Relaxed structures: Fm-3m Au(111) on Pnma BaCO3(100)

13 cells of Au(111) on 2 of BaCO3(100), with [13-4] along [011]; the film is strained by +1.6% and −1.8% in the plane and +0.2% along its normal. The learned potential PET-MAD placed the film on the substrate, for up to three pairs of terminations. DFT then relaxed up to 6 Å on each side of the interface, with the rest of the substrate held and the rest of the film rigid, and the same atoms of each slab alone.

The interface (Au65Ba24C24O72), relaxed in r2SCAN+rVV10:
185
Lattice="5.3228 8.9186 0 -5.3228 8.9186 0 0 0 43.2" pbc="T T F"
O 0.221 1.583 6.832
C 1.335 2.238 6.814
O 1.337 3.523 6.827
O 0.221 10.501 6.832
C 1.334 11.156 6.814
O 1.337 12.441 6.827
O -2.877 10.498 6.857
O 2.446 10.498 6.857
Ba -1.329 3.58 7.679
Ba -1.329 12.498 7.679
Ba -3.996 8.274 7.78
Ba 1.326 8.274 7.78
O -2.451 6.088 8.648
O 2.872 6.088 8.648
O -0.217 6.087 8.659
C -1.334 6.724 8.677
C 3.989 6.724 8.677
O -1.333 8.019 8.667
O 3.99 8.019 8.667
O -0.217 15.006 8.659
O 0.215 2.82 9.868
O -3.991 9.806 9.911
O 1.331 9.806 9.911
C -3.991 11.1 9.865
C 1.332 11.1 9.865
O -2.874 11.738 9.873
O 0.215 11.739 9.868
O 2.448 11.738 9.873
Ba 1.333 5.201 10.791
Ba 1.332 14.119 10.791
Ba -1.332 9.661 10.893
Ba 3.991 9.661 10.893
O -1.331 5.343 11.844
O -1.331 14.261 11.844
C -1.331 6.636 11.893
O -2.452 7.284 11.894
O -0.21 7.284 11.894
O 2.871 7.284 11.894
C -1.331 15.555 11.893
O -0.21 16.203 11.894
O 0.21 1.635 12.95
C 1.331 2.283 12.951
O 1.331 3.576 13
O -2.871 10.553 12.95
O 0.21 10.553 12.95
O 2.452 10.553 12.95
C 1.331 11.201 12.951
O 1.331 12.495 13
Ba -1.331 3.711 14.015
Ba -3.992 8.171 13.964
Ba 1.331 8.171 13.964
Ba -1.331 12.63 14.015
O -2.452 6.094 15.03
O -0.21 6.094 15.03
O 2.871 6.094 15.03
C -1.331 6.742 15.029
C 3.992 6.742 15.029
O -1.331 8.036 14.98
O 3.992 8.036 14.98
O -0.21 15.012 15.03
O 0.21 2.825 16.086
O -3.992 9.802 16.136
O 1.331 9.802 16.136
C -3.992 11.095 16.087
C 1.331 11.095 16.087
O -2.871 11.743 16.086
O 0.21 11.743 16.086
O 2.452 11.743 16.086
Ba 1.331 5.207 17.1
Ba 1.331 14.126 17.1
Ba -1.331 9.667 17.151
Ba 3.992 9.667 17.151
O -1.331 5.343 18.115
O -1.331 14.261 18.115
C -1.331 6.636 18.165
O -2.452 7.284 18.165
O -0.21 7.284 18.165
O 2.871 7.284 18.165
C -1.331 15.555 18.165
O -0.21 16.203 18.165
O 0.21 1.635 19.222
C 1.331 2.283 19.222
O -2.871 10.553 19.222
O 0.21 10.553 19.222
O 2.452 10.553 19.222
C 1.331 11.201 19.222
O 1.331 3.569 19.281
O 1.33 12.487 19.281
Ba -3.991 8.177 20.249
Ba 1.33 8.177 20.242
Ba -1.327 3.71 20.308
Ba -1.334 12.621 20.308
O -2.443 6.095 21.221
O 2.87 6.104 21.247
C 3.989 6.745 21.247
O 3.99 8.037 21.236
O -0.22 15.016 21.208
O -0.21 6.103 21.264
C -1.33 6.742 21.267
O -1.331 8.035 21.268
O 0.24 2.805 22.393
C 1.318 11.044 22.412
C -3.969 11.074 22.423
O -2.847 11.708 22.433
O 0.194 11.675 22.403
O 2.429 11.695 22.372
O -3.979 9.785 22.494
O 1.33 9.756 22.511
Ba 1.306 14.109 23.331
Ba 1.351 5.217 23.373
Ba 4.004 9.654 23.418
Ba -1.33 9.594 23.465
O -1.332 5.268 24.106
O -1.326 14.304 24.103
O -0.203 16.237 24.134
C -1.351 6.547 24.213
O -2.458 7.202 24.179
C -1.313 15.587 24.183
O -0.234 7.206 24.345
O 2.889 7.321 24.289
Au 1.037 2.355 26.676
Au -1.421 11.93 26.735
Au 1.482 12.651 26.743
Au -0.987 4.405 26.751
Au 1.874 5.05 26.846
Au -3.079 6.482 26.842
Au -0.119 7.207 26.842
Au 2.699 7.85 26.791
Au -5.086 8.556 26.782
Au -2.253 9.24 26.832
Au 0.65 9.968 26.753
Au 3.499 10.601 26.763
Au -0.562 14.637 26.887
Au -0.538 2.812 29.167
Au -2.585 4.855 29.168
Au 0.261 5.552 29.175
Au 3.129 6.231 29.184
Au -1.772 7.61 29.178
Au 1.106 8.314 29.171
Au 3.95 8.982 29.169
Au -3.846 9.673 29.193
Au -0.95 10.346 29.191
Au 1.921 11.046 29.194
Au -3 12.386 29.195
Au -0.134 13.066 29.202
Au 0.675 15.845 29.201
Au -0.103 1.206 31.538
Au 0.716 3.95 31.538
Au -1.331 6.008 31.538
Au 1.535 6.695 31.538
Au 4.401 7.381 31.538
Au -3.378 8.067 31.538
Au -0.512 8.753 31.538
Au 2.354 9.439 31.538
Au -2.559 10.811 31.538
Au 0.307 11.497 31.538
Au 3.173 12.183 31.538
Au -1.74 13.555 31.538
Au 1.126 14.241 31.538
Au 1.132 2.341 33.913
Au -0.915 4.399 33.913
Au 1.951 5.086 33.913
Au -2.962 6.458 33.913
Au -0.096 7.144 33.913
Au 2.77 7.83 33.913
Au -5.01 8.516 33.913
Au -2.144 9.202 33.913
Au 0.723 9.888 33.913
Au 3.589 10.574 33.913
Au -1.325 11.946 33.913
Au 1.541 12.632 33.913
Au -0.506 14.69 33.913
Au -0.5 2.797 36.346
Au -2.547 4.855 36.346
Au 0.319 5.541 36.346
Au 3.185 6.227 36.346
Au -1.728 7.599 36.346
Au 1.138 8.286 36.346
Au 4.004 8.972 36.346
Au -3.775 9.658 36.346
Au -0.909 10.344 36.346
Au 1.957 11.03 36.346
Au -2.956 12.402 36.346
Au -0.09 13.088 36.346
Au 0.729 15.832 36.346

The strained slab of Fm-3m Au(111) alone (Au65), relaxed in r2SCAN+rVV10:
65
Lattice="5.3228 8.9186 0 -5.3228 8.9186 0 0 0 23.04" pbc="T T F"
Au 1.043 2.36 6.764
Au -1.004 4.419 6.765
Au 1.862 5.105 6.765
Au -3.051 6.477 6.765
Au -0.185 7.163 6.766
Au 2.682 7.849 6.765
Au -2.232 9.221 6.765
Au 0.635 9.906 6.766
Au 3.501 10.593 6.765
Au -1.413 11.965 6.766
Au 1.454 12.651 6.765
Au -0.594 14.709 6.765
Au 0.225 17.453 6.764
Au -0.571 2.803 9.169
Au -2.617 4.862 9.169
Au 0.248 5.548 9.169
Au 3.115 6.233 9.169
Au -1.799 7.607 9.169
Au 1.067 8.292 9.169
Au 3.933 8.977 9.169
Au -3.847 9.664 9.169
Au -0.98 10.351 9.169
Au 1.887 11.037 9.169
Au -3.027 12.408 9.169
Au -0.16 13.095 9.169
Au 0.658 15.839 9.169
Au -0.136 1.198 11.526
Au 0.683 3.942 11.526
Au -1.364 6 11.526
Au 1.502 6.686 11.526
Au 4.368 7.372 11.526
Au -3.411 8.059 11.526
Au -0.545 8.745 11.526
Au 2.321 9.431 11.526
Au -2.592 10.803 11.526
Au 0.274 11.489 11.526
Au 3.14 12.175 11.526
Au -1.774 13.547 11.526
Au 1.092 14.233 11.526
Au 1.099 2.333 13.901
Au -0.948 4.391 13.901
Au 1.918 5.077 13.901
Au -2.996 6.45 13.901
Au -0.13 7.136 13.901
Au 2.736 7.822 13.901
Au -5.043 8.508 13.901
Au -2.177 9.194 13.901
Au 0.689 9.88 13.901
Au 3.555 10.566 13.901
Au -1.358 11.938 13.901
Au 1.508 12.624 13.901
Au -0.539 14.682 13.901
Au -0.533 2.789 16.334
Au -2.58 4.847 16.334
Au 0.286 5.533 16.334
Au 3.152 6.219 16.334
Au -1.761 7.591 16.334
Au 1.105 8.277 16.334
Au 3.971 8.963 16.334
Au -3.808 9.649 16.334
Au -0.942 10.336 16.334
Au 1.924 11.022 16.334
Au -2.989 12.394 16.334
Au -0.123 13.08 16.334
Au 0.695 15.824 16.334
